Relaxed structures: Fm-3m Al(111) on R-3m RbLaO2(0001)

7 cells of Al(111) on 4 of RbLaO2(0001), with [3-1-2] along [1-210]; the film is strained by +0.0% and +0.0% in the plane and +0.1% along its normal. The learned potential PET-MAD placed the film on the substrate, for up to three pairs of terminations. DFT then relaxed up to 6 Å on each side of the interface, with the rest of the substrate held and the rest of the film rigid, and the same atoms of each slab alone.

The interface (Al42La12O24Rb12), relaxed in r2SCAN+rVV10:
90
Lattice="-7.4447 0 0 3.7224 -6.4473 0 0 0 48" pbc="T T F"
Rb -2.057 -3.338 7
Rb -3.918 -0.114 7
O -0.117 -4.365 8.768
O -1.978 -1.141 8.768
O -3.67 -4.267 8.96
O -5.531 -1.044 8.96
La 1.859 -5.37 9.894
La -0.002 -2.147 9.894
La -1.881 -5.38 10.127
La -3.742 -2.157 10.127
O 1.795 -3.263 11.186
O -0.067 -0.04 11.186
O 0.04 -6.423 11.269
O -1.821 -3.199 11.269
Rb -3.722 -4.298 13.24
Rb 0 -4.298 13.24
Rb -5.583 -1.075 13.24
Rb -1.861 -1.075 13.24
O -1.861 -5.373 15.293
O 1.861 -5.373 15.293
O -3.722 -2.149 15.293
O 0 -2.149 15.293
La -1.861 -3.224 16.485
La 1.861 -3.224 16.485
La -3.722 0 16.485
La 0 0 16.485
O -3.722 -4.298 17.677
O 0 -4.298 17.677
O -5.583 -1.075 17.677
O -1.861 -1.075 17.677
Rb -1.861 -5.373 19.73
Rb 1.861 -5.373 19.73
Rb -3.722 -2.149 19.73
Rb 0 -2.149 19.73
O -1.913 -3.251 21.7
O -3.775 -0.028 21.704
O -3.658 -6.409 21.798
O -5.52 -3.183 21.797
La 0.006 -4.291 22.837
La -1.854 -1.068 22.839
La -3.733 -4.302 23.084
La -5.595 -1.079 23.094
O 1.789 -5.412 23.99
O -0.078 -2.192 23.996
O -1.746 -5.304 24.177
O -3.607 -2.079 24.178
Rb 0.185 -6.332 25.968
Rb -1.706 -3.131 25.969
Al -3.54 -6.37 29.477
Al -0.888 -5.441 29.534
Al 1.777 -4.529 29.496
Al -3.016 -3.606 29.534
Al -0.342 -2.683 29.532
Al -5.133 -1.763 29.494
Al -2.472 -0.848 29.534
Al 0.695 -5.745 31.843
Al -4.094 -4.833 31.836
Al -1.435 -3.905 31.849
Al 1.229 -2.987 31.838
Al -3.565 -2.062 31.843
Al -0.898 -1.14 31.84
Al -5.692 -0.224 31.834
Al 2.276 -6.044 34.163
Al -2.509 -5.123 34.163
Al 0.149 -4.202 34.163
Al -4.636 -3.281 34.163
Al -1.978 -2.36 34.163
Al 0.681 -1.439 34.163
Al -4.105 -0.518 34.163
Al -3.573 -6.351 36.463
Al -0.914 -5.43 36.463
Al 1.745 -4.509 36.463
Al -3.041 -3.588 36.463
Al -0.382 -2.667 36.463
Al -5.168 -1.746 36.463
Al -2.509 -0.825 36.463
Al 0.684 -5.737 38.759
Al -4.102 -4.816 38.759
Al -1.443 -3.895 38.759
Al 1.216 -2.974 38.759
Al -3.57 -2.053 38.759
Al -0.911 -1.132 38.759
Al -5.697 -0.211 38.759
Al 2.274 -6.044 41.078
Al -2.512 -5.123 41.078
Al 0.147 -4.202 41.078
Al -4.639 -3.281 41.078
Al -1.98 -2.36 41.078
Al 0.679 -1.439 41.078
Al -4.107 -0.518 41.078

The strained slab of Fm-3m Al(111) alone (Al42), relaxed in r2SCAN+rVV10:
42
Lattice="-7.4447 0 0 3.7224 -6.4473 0 0 0 25.6" pbc="T T F"
Al -3.524 -6.378 7
Al -0.865 -5.457 7
Al 1.794 -4.536 7
Al -2.992 -3.615 7
Al -0.333 -2.694 7
Al -5.119 -1.773 7
Al -2.46 -0.852 7
Al 0.709 -5.76 9.331
Al -4.077 -4.839 9.331
Al -1.418 -3.918 9.331
Al 1.241 -2.997 9.331
Al -3.545 -2.076 9.331
Al -0.886 -1.155 9.331
Al -5.672 -0.234 9.331
Al 2.302 -6.061 11.65
Al -2.484 -5.14 11.65
Al 0.175 -4.219 11.65
Al -4.611 -3.298 11.65
Al -1.952 -2.377 11.65
Al 0.707 -1.456 11.65
Al -4.079 -0.535 11.65
Al -3.547 -6.368 13.95
Al -0.888 -5.447 13.95
Al 1.77 -4.526 13.95
Al -3.016 -3.605 13.95
Al -0.357 -2.684 13.95
Al -5.143 -1.763 13.95
Al -2.484 -0.842 13.95
Al 0.71 -5.754 16.246
Al -4.076 -4.833 16.246
Al -1.418 -3.912 16.246
Al 1.241 -2.99 16.246
Al -3.545 -2.07 16.246
Al -0.886 -1.148 16.246
Al -5.672 -0.227 16.246
Al 2.3 -6.061 18.565
Al -2.486 -5.14 18.565
Al 0.173 -4.219 18.565
Al -4.613 -3.298 18.565
Al -1.954 -2.377 18.565
Al 0.704 -1.456 18.565
Al -4.082 -0.535 18.565
